Relaxed surfaces of ThPd8 (I4/mmm)

Miller indices refer to the conventional cell with roughly a = 8.6 Å, c = 4.1 Å. A slab's termination, or an adsorbate's site, needn't be the most stable one. Unless it was free, the lattice is the bulk crystal's, which may come from another functional.

A (101) slab (16 Pd and 2 Th atoms), relaxed in RPBE:
18
Lattice="6.4621 0 0 0.6704 6.4273 0 0 0 21.8953" pbc="T T F"
Pd 2.603 0.367 7.98
Pd 0.635 2.551 7.98
Pd 5.138 4.63 8.021
Th 7.104 6.402 8.868
Pd 4.496 2.098 9.119
Pd 2.553 4.254 9.119
Pd 1.933 1.742 10.352
Pd 6.449 3.861 10.384
Pd 4.509 6.013 10.384
Pd 5.805 1.358 11.512
Pd 3.858 3.477 11.543
Pd 1.953 5.633 11.512
Pd 3.238 0.965 12.776
Pd 1.295 3.121 12.776
Th 5.82 5.244 13.027
Pd 0.654 0.589 13.874
Pd 5.156 2.668 13.915
Pd 3.189 4.852 13.915

A (101) slab with CO added as an adsorbate (1 C, 1 O, 16 Pd and 2 Th atoms), relaxed in RPBE with the first 9 atoms held:
20
Lattice="6.4621 0 0 0.6704 6.4273 0 0 0 21.8953" pbc="T T F"
Pd 2.603 0.367 6.73
Pd 0.635 2.551 6.73
Pd 5.138 4.63 6.771
Th 7.104 6.402 7.618
Pd 4.496 2.098 7.869
Pd 2.553 4.254 7.869
Pd 1.933 1.742 9.102
Pd 6.449 3.861 9.134
Pd 4.509 6.013 9.134
Pd 5.785 1.377 10.303
Pd 3.856 3.474 10.324
Pd 1.97 5.611 10.303
Pd 3.207 0.896 11.54
Pd 1.224 3.096 11.54
Th 5.847 5.268 11.69
Pd 0.637 0.574 12.663
Pd 5.046 2.609 12.79
Pd 3.119 4.748 12.79
C 3.821 3.445 14.157
O 3.586 3.231 15.291

A (101) slab with CO added as an adsorbate (1 C, 1 O, 16 Pd and 2 Th atoms), relaxed in RPBE with the first 9 atoms held:
20
Lattice="6.4621 0 0 0.6704 6.4273 0 0 0 21.8953" pbc="T T F"
Pd 2.603 0.367 6.73
Pd 0.635 2.551 6.73
Pd 5.138 4.63 6.771
Th 7.104 6.402 7.618
Pd 4.496 2.098 7.869
Pd 2.553 4.254 7.869
Pd 1.933 1.742 9.102
Pd 6.449 3.861 9.134
Pd 4.509 6.013 9.134
Pd 5.853 1.325 10.245
Pd 3.862 3.451 10.32
Pd 1.955 5.566 10.338
Pd 3.251 0.946 11.486
Pd 1.3 3.09 11.68
Th 5.799 5.307 11.683
Pd 0.809 0.579 12.725
Pd 5.187 2.563 12.687
Pd 3.281 4.809 12.706
C 0.525 2.457 13.64
O 0.89 2.773 14.727
